Relaxed structures: Fm-3m Au(111) on I4/mcm TlInSe2(100)

14 cells of Au(111) on 2 of TlInSe2(100), with [2-31] along [010]; the film is strained by +4.9% and +3.1% in the plane and −5.1% along its normal. The learned potential PET-MAD placed the film on the substrate, for up to three pairs of terminations. DFT then relaxed up to 6 Å on each side of the interface, with the rest of the substrate held and the rest of the film rigid, and the same atoms of each slab alone.

The interface (Au70In24Se48Tl24), relaxed in r2SCAN+rVV10:
166
Lattice="0 8.0701 0 -13.7324 0 0 0 0 48" pbc="T T F"
Se -6.873 1.442 6.987
Se -0.007 1.442 6.987
Se -10.309 6.632 6.986
Se -3.443 6.632 6.986
In -12.021 0.009 8.285
In -5.154 0.009 8.285
In -8.588 8.065 8.281
In -1.722 8.065 8.281
Tl -8.588 4.011 8.47
Tl -1.722 4.011 8.47
Tl -12.021 4.059 8.472
Tl -5.155 4.059 8.472
Se -10.299 1.412 9.725
Se -3.433 1.412 9.725
Se -6.868 6.66 9.723
Se -0.002 6.66 9.723
Se -6.866 2.636 10.993
Se 0 2.636 10.993
Se -10.299 5.432 10.993
Se -3.433 5.432 10.993
Tl -12.016 0 12.386
Tl -8.583 0 12.386
Tl -5.15 0 12.386
Tl -1.716 0 12.386
In -12.016 4.035 12.386
In -8.583 4.035 12.386
In -5.15 4.035 12.386
In -1.716 4.035 12.386
Se -10.299 2.634 13.788
Se -3.433 2.634 13.788
Se -6.866 5.436 13.788
Se 0 5.436 13.788
Se -6.866 1.401 15.02
Se 0 1.401 15.02
Se -10.299 6.669 15.02
Se -3.433 6.669 15.02
In -12.016 0 16.422
In -8.583 0 16.422
In -5.15 0 16.422
In -1.716 0 16.422
Tl -12.016 4.035 16.422
Tl -8.583 4.035 16.422
Tl -5.15 4.035 16.422
Tl -1.716 4.035 16.422
Se -10.299 1.401 17.823
Se -3.433 1.401 17.823
Se -6.866 6.669 17.823
Se 0 6.669 17.823
Se -6.866 2.634 19.055
Se 0 2.634 19.055
Se -10.299 5.436 19.055
Se -3.433 5.436 19.055
Tl -12.016 0 20.456
Tl -8.583 0 20.456
Tl -5.15 0 20.456
Tl -1.716 0 20.456
In -12.016 4.035 20.456
In -8.583 4.035 20.456
In -5.15 4.035 20.456
In -1.716 4.035 20.456
Se -10.299 2.634 21.858
Se -3.433 2.634 21.858
Se -6.866 5.436 21.858
Se 0 5.436 21.858
Se -6.866 1.401 23.09
Se 0 1.401 23.09
Se -10.299 6.669 23.09
Se -3.433 6.669 23.09
In -12.016 0 24.491
In -8.583 0 24.491
In -5.15 0 24.491
In -1.716 0 24.491
Tl -12.016 4.035 24.491
Tl -8.583 4.035 24.491
Tl -5.15 4.035 24.491
Tl -1.716 4.035 24.491
Se -10.306 1.376 25.923
Se -3.442 1.386 25.905
Se -13.728 6.687 25.913
Se -6.858 6.69 25.908
Se -10.33 5.551 27.047
Se -13.718 2.471 27.055
Se -6.908 2.512 27.124
Se -3.428 5.558 27.084
In -12.012 3.997 28.265
In -5.163 4.046 28.306
In -1.71 4 28.264
In -8.607 4.082 28.319
Tl -5.127 0.004 28.57
Tl -11.968 8.033 28.695
Tl -1.655 8.014 29.207
Tl -8.588 0.144 29.291
Se -3.438 2.583 29.629
Se -6.874 5.527 29.636
Se -13.725 5.283 29.798
Se -10.321 2.874 29.962
Au -3.657 0.236 31.909
Au -0.796 0.896 31.886
Au -11.717 1.42 31.938
Au -8.358 1.876 31.947
Au -13.542 3.675 31.928
Au -10.522 4.677 31.891
Au -12.444 6.789 31.95
Au -9.563 7.341 31.933
Au -6.469 7.872 31.901
Au -5.604 2.579 32.013
Au -2.748 3.375 31.985
Au -7.538 4.788 32.005
Au -4.609 5.59 31.986
Au -1.767 6.216 31.984
Au -11.793 3.233 34.139
Au -12.828 0.327 34.247
Au -9.888 0.951 34.195
Au -3.931 2.005 34.204
Au -1.027 2.627 34.194
Au -8.89 3.732 34.154
Au -5.889 4.342 34.228
Au -2.958 4.935 34.24
Au -0.023 5.497 34.163
Au -10.82 6.098 34.22
Au -7.901 6.64 34.17
Au -4.975 7.24 34.241
Au -1.994 7.844 34.241
Au -6.899 1.439 34.267
Au -8.201 0.302 36.439
Au -5.258 0.879 36.439
Au -2.316 1.455 36.439
Au -13.105 2.031 36.439
Au -10.163 2.608 36.439
Au -7.22 3.184 36.439
Au -4.277 3.761 36.439
Au -1.335 4.337 36.439
Au -12.125 4.914 36.439
Au -9.182 5.49 36.439
Au -6.239 6.067 36.439
Au -3.297 6.643 36.439
Au -0.354 7.22 36.439
Au -11.144 7.796 36.439
Au -3.619 0.293 38.687
Au -0.676 0.869 38.687
Au -11.466 1.446 38.687
Au -8.524 2.022 38.687
Au -5.581 2.598 38.687
Au -2.638 3.175 38.687
Au -13.428 3.751 38.687
Au -10.485 4.328 38.687
Au -7.543 4.904 38.687
Au -4.6 5.481 38.687
Au -1.657 6.057 38.687
Au -12.447 6.633 38.687
Au -9.504 7.21 38.687
Au -6.562 7.786 38.687
Au -12.768 0.284 40.974
Au -9.825 0.861 40.974
Au -6.883 1.437 40.974
Au -3.94 2.013 40.974
Au -0.997 2.59 40.974
Au -11.787 3.166 40.974
Au -8.845 3.743 40.974
Au -5.902 4.319 40.974
Au -2.959 4.896 40.974
Au -0.017 5.472 40.974
Au -10.806 6.048 40.974
Au -7.864 6.625 40.974
Au -4.921 7.201 40.974
Au -1.978 7.778 40.974

The strained slab of Fm-3m Au(111) alone (Au70), relaxed in r2SCAN+rVV10:
70
Lattice="0 8.0701 0 -13.7324 0 0 0 0 22.4" pbc="T T F"
Au -3.654 0.33 6.709
Au -0.712 0.907 6.709
Au -11.501 1.483 6.709
Au -8.559 2.059 6.709
Au -5.616 2.636 6.709
Au -2.673 3.212 6.709
Au -13.463 3.789 6.709
Au -10.52 4.365 6.709
Au -7.578 4.941 6.709
Au -4.635 5.518 6.709
Au -1.692 6.094 6.709
Au -12.482 6.671 6.709
Au -9.539 7.247 6.709
Au -6.597 7.824 6.709
Au -12.8 0.317 8.965
Au -9.857 0.894 8.965
Au -6.914 1.47 8.965
Au -3.971 2.046 8.965
Au -1.029 2.623 8.965
Au -11.819 3.199 8.965
Au -8.876 3.776 8.965
Au -5.933 4.352 8.965
Au -2.991 4.929 8.965
Au -0.048 5.505 8.965
Au -10.838 6.082 8.965
Au -7.895 6.658 8.965
Au -4.952 7.234 8.965
Au -2.01 7.811 8.965
Au -8.214 0.307 11.198
Au -5.272 0.883 11.198
Au -2.329 1.46 11.198
Au -13.119 2.036 11.198
Au -10.176 2.613 11.198
Au -7.234 3.189 11.198
Au -4.291 3.765 11.198
Au -1.348 4.342 11.198
Au -12.138 4.918 11.198
Au -9.195 5.495 11.198
Au -6.253 6.071 11.198
Au -3.31 6.648 11.198
Au -0.367 7.224 11.198
Au -11.157 7.801 11.198
Au -3.633 0.297 13.445
Au -0.69 0.874 13.445
Au -11.48 1.45 13.445
Au -8.537 2.027 13.445
Au -5.594 2.603 13.445
Au -2.652 3.179 13.445
Au -13.441 3.756 13.445
Au -10.499 4.332 13.445
Au -7.556 4.909 13.445
Au -4.614 5.485 13.445
Au -1.671 6.062 13.445
Au -12.46 6.638 13.445
Au -9.518 7.215 13.445
Au -6.575 7.791 13.445
Au -12.781 0.289 15.733
Au -9.839 0.865 15.733
Au -6.896 1.442 15.733
Au -3.953 2.018 15.733
Au -1.011 2.594 15.733
Au -11.8 3.171 15.733
Au -8.858 3.747 15.733
Au -5.915 4.324 15.733
Au -2.973 4.9 15.733
Au -0.03 5.477 15.733
Au -10.82 6.053 15.733
Au -7.877 6.629 15.733
Au -4.934 7.206 15.733
Au -1.992 7.782 15.733
